Relaxed surfaces of MgAl2Te4 (P63mc)

Miller indices refer to the conventional cell with roughly a = 4.2 Å, c = 28.0 Å. A slab's termination, or an adsorbate's site, needn't be the most stable one. Unless it was free, the lattice is the bulk crystal's, which may come from another functional.

A (0001) slab (4 Al, 2 Mg and 8 Te atoms), relaxed in r2SCAN+rVV10 with the first 8 atoms held:
14
Lattice="4.2196 0 0 -2.1098 3.6542 0 0 0 38.8284" pbc="T T F"
Mg 0 2.436 12.403
Te 0 0 13.95
Al 0 0 16.467
Te 0 2.436 17.645
Te 2.11 1.218 21.183
Al 0 2.436 22.362
Te 0 2.436 24.878
Mg 2.11 1.218 26.427
Te 0 2.436 7.167
Al 2.11 1.218 8.342
Te 2.11 1.218 10.858
Te 0 0 27.971
Al 0 0 30.487
Te 2.11 1.218 31.662

A (11-20) slab (24 Al, 12 Mg and 48 Te atoms), relaxed in r2SCAN+rVV10 with the first 28 atoms held:
84
Lattice="7.3085 0 0 0 28.0466 0 0 0 24.8689" pbc="T T F"
Te 2.436 1.769 11.38
Al 4.872 2.947 11.38
Te 4.872 5.464 11.38
Mg 2.436 7.012 11.38
Te 0 8.559 11.38
Al 0 11.076 11.38
Te 2.436 12.254 11.38
Te 4.872 15.792 11.38
Al 2.436 16.971 11.38
Te 2.436 19.487 11.38
Mg 4.872 21.035 11.38
Te 0 22.582 11.38
Al 0 25.1 11.38
Te 4.872 26.277 11.38
Te 6.09 1.769 13.489
Al 1.218 2.947 13.489
Te 1.218 5.464 13.489
Mg 6.09 7.012 13.489
Te 3.654 8.559 13.489
Al 3.654 11.076 13.489
Te 6.09 12.254 13.489
Te 1.218 15.792 13.489
Al 6.09 16.971 13.489
Te 6.09 19.487 13.489
Mg 1.218 21.035 13.489
Te 3.654 22.582 13.489
Al 3.654 25.1 13.489
Te 1.218 26.277 13.489
Te 4.824 5.562 6.738
Te 0.045 8.447 6.732
Te 2.484 19.585 6.738
Te 7.264 22.47 6.732
Te 2.351 1.81 7.216
Te 2.531 12.193 7.19
Te 4.958 15.833 7.216
Te 4.778 26.217 7.19
Mg 2.439 7.015 7.39
Mg 4.869 21.038 7.39
Al 4.322 3.322 7.727
Al 0.563 10.683 7.723
Al 2.986 17.345 7.727
Al 6.746 24.706 7.723
Mg 6.088 7.011 9.058
Mg 1.22 21.034 9.058
Te 6.001 1.859 9.216
Al 3.689 11.156 9.247
Te 6.195 12.164 9.208
Te 1.308 15.883 9.216
Al 3.62 25.179 9.247
Te 1.113 26.187 9.208
Al 1.186 2.881 9.255
Te 1.152 5.436 9.285
Te 3.722 8.597 9.285
Al 6.123 16.905 9.255
Te 6.156 19.46 9.285
Te 3.586 22.621 9.285
Al 4.84 2.881 15.614
Te 4.807 5.436 15.584
Te 0.068 8.597 15.583
Al 0.035 11.156 15.622
Al 2.469 16.905 15.614
Te 2.502 19.46 15.584
Te 7.24 22.621 15.583
Al 7.274 25.179 15.622
Te 2.346 1.859 15.653
Te 2.541 12.164 15.66
Te 4.962 15.883 15.653
Te 4.767 26.187 15.66
Mg 2.434 7.011 15.811
Mg 4.875 21.034 15.811
Al 0.668 3.322 17.142
Al 4.217 10.683 17.146
Al 6.64 17.345 17.142
Al 3.091 24.706 17.146
Mg 6.094 7.015 17.479
Mg 1.215 21.038 17.479
Te 6.005 1.81 17.653
Te 6.185 12.193 17.679
Te 1.303 15.833 17.653
Te 1.123 26.217 17.679
Te 1.17 5.562 18.131
Te 3.699 8.447 18.137
Te 6.138 19.585 18.131
Te 3.61 22.47 18.137

A (11-23) slab (24 Al, 12 Mg and 48 Te atoms), relaxed in r2SCAN+rVV10 with the first 34 atoms held:
84
Lattice="7.3085 0 0 3.6542 28.7519 0 0 0 27.9473" pbc="T T F"
Al 4.872 1.946 11.535
Te 6.09 11.489 11.526
Te 7.308 22.028 11.742
Te 4.872 4.401 12.089
Te 8.527 14.94 12.305
Al 7.308 24.484 12.296
Mg 2.436 5.911 12.43
Al 6.09 16.09 12.564
Te 4.872 25.633 12.555
Te 7.308 7.42 12.771
Te 6.09 18.545 13.119
Te 6.09 0.332 13.334
Al 7.308 9.876 13.325
Mg 8.527 20.055 13.459
Al 1.218 1.482 13.593
Te 2.436 11.025 13.584
Te 3.654 21.564 13.8
Te 1.218 3.937 14.148
Te 4.872 14.476 14.363
Al 3.654 24.019 14.354
Mg 6.09 5.447 14.488
Al 2.436 15.626 14.623
Te 8.527 25.168 14.613
Te 3.654 6.955 14.829
Te 2.436 18.08 15.177
Al 3.654 9.411 15.383
Te 6.09 28.62 15.392
Mg 4.872 19.591 15.517
Te 6.09 10.56 15.642
Al 4.872 1.017 15.652
Te 7.308 21.099 15.858
Te 4.872 3.472 16.206
Te 8.527 14.011 16.421
Al 7.308 23.555 16.412
Te 2.347 1.785 7.236
Te 4.811 5.566 7.59
Al 4.306 3.163 8.066
Te 8.608 15.914 8.238
Te 7.332 8.416 8.281
Mg 2.421 6.844 8.55
Te 6.167 19.692 8.612
Al 6.651 17.285 9.08
Te 5.988 1.394 9.174
Te 3.674 22.538 9.311
Al 1.176 2.373 9.456
Te 2.491 11.935 9.517
Mg 8.594 20.94 9.535
Al 7.776 10.414 9.728
Te 1.146 4.864 10.033
Mg 6.085 6.445 10.17
Te 4.967 15.521 10.203
Al 2.46 16.487 10.47
Te 8.461 26.019 10.552
Te 3.721 7.924 10.749
Al 3.193 24.525 10.766
Te 2.522 18.976 11.063
Mg 4.9 20.57 11.206
Te 2.403 0.82 11.3
Al 3.641 10.421 11.258
Te 4.847 24.686 16.643
Mg 2.464 4.926 16.741
Al 6.071 15.075 16.693
Te 7.393 6.512 16.881
Al 0.758 0.974 17.181
Te 6.156 17.573 17.202
Te 9.687 28.225 17.384
Al 7.34 8.999 17.47
Te 2.53 9.978 17.742
Mg 8.516 19.068 17.778
Te 3.579 20.65 17.91
Al 2.9 15.123 18.207
Mg 6.155 4.555 18.416
Te 4.887 13.559 18.409
Al 3.616 23.142 18.488
Te 1.238 2.96 18.638
Te 8.425 24.121 18.769
Al 4.216 8.219 18.866
Te 3.732 5.812 19.336
Mg 4.852 18.671 19.393
Te 6.188 9.575 19.705
Te 2.451 17.107 19.67
Al 6.74 22.355 19.88
Te 7.24 19.952 20.355
Te 4.782 23.734 20.709

A (11-22) slab (24 Al, 12 Mg and 48 Te atoms), relaxed in r2SCAN+rVV10 with the first 32 atoms held:
84
Lattice="7.3085 0 0 0 28.3622 0 0 0 26.3114" pbc="T T F"
Te 6.09 11.176 10.806
Te 4.872 25.357 10.806
Te 2.436 0.494 11.333
Te 1.218 14.675 11.333
Al 4.872 1.659 11.508
Al 6.09 15.84 11.508
Te 4.872 4.148 11.882
Te 6.09 18.329 11.882
Mg 2.436 5.679 12.113
Mg 1.218 19.86 12.113
Te 0 7.208 12.343
Te 3.654 21.389 12.343
Al 0 9.697 12.717
Al 3.654 23.879 12.717
Te 2.436 10.862 12.893
Te 1.218 25.043 12.893
Te 6.09 0.18 13.419
Te 4.872 14.361 13.419
Al 1.218 1.345 13.594
Al 2.436 15.526 13.594
Te 1.218 3.834 13.969
Te 2.436 18.015 13.969
Mg 6.09 5.365 14.199
Mg 4.872 19.546 14.199
Te 3.654 6.894 14.429
Te 0 21.075 14.429
Al 3.654 9.384 14.804
Al 0 23.565 14.804
Te 6.09 10.548 14.979
Te 4.872 24.729 14.979
Te 1.218 14.047 15.505
Te 2.436 28.228 15.505
Te 2.372 1.19 7.208
Te 1.282 15.371 7.208
Te 4.824 4.984 7.312
Te 6.138 19.165 7.312
Te 0.031 7.87 7.8
Te 3.624 22.051 7.8
Al 4.328 2.62 7.954
Al 6.635 16.801 7.954
Mg 2.427 6.317 8.182
Mg 1.228 20.498 8.182
Te 2.491 11.475 8.771
Te 1.163 25.656 8.771
Al 0.469 9.971 9.092
Al 3.185 24.152 9.092
Te 6.007 0.932 9.194
Te 4.956 15.113 9.194
Al 1.206 1.914 9.392
Al 2.449 16.095 9.392
Te 1.153 4.442 9.798
Mg 6.091 6.038 9.824
Te 2.501 18.623 9.798
Mg 4.871 20.219 9.824
Te 3.727 7.561 10.291
Te 7.236 21.743 10.291
Al 3.641 10.089 10.616
Al 0.013 24.27 10.616
Al 4.891 0.944 15.699
Al 6.071 15.126 15.699
Te 4.804 3.474 16.024
Te 6.159 17.655 16.024
Mg 2.443 5.005 16.492
Te 0.068 6.591 16.508
Mg 1.212 19.186 16.492
Te 3.587 20.772 16.508
Al 0.023 9.116 16.912
Al 3.631 23.297 16.912
Te 2.522 10.111 17.114
Te 1.133 24.292 17.114
Al 0.753 1.101 17.205
Al 2.901 15.282 17.205
Te 4.888 13.736 17.52
Te 6.074 27.917 17.52
Mg 6.103 4.725 18.132
Mg 4.86 18.906 18.132
Al 4.206 8.433 18.357
Al 6.757 22.614 18.357
Te 1.198 3.187 18.52
Te 2.457 17.368 18.52
Te 3.712 6.068 19.001
Te 7.251 20.25 19.001
Te 6.177 9.847 19.1
Te 4.786 24.028 19.1
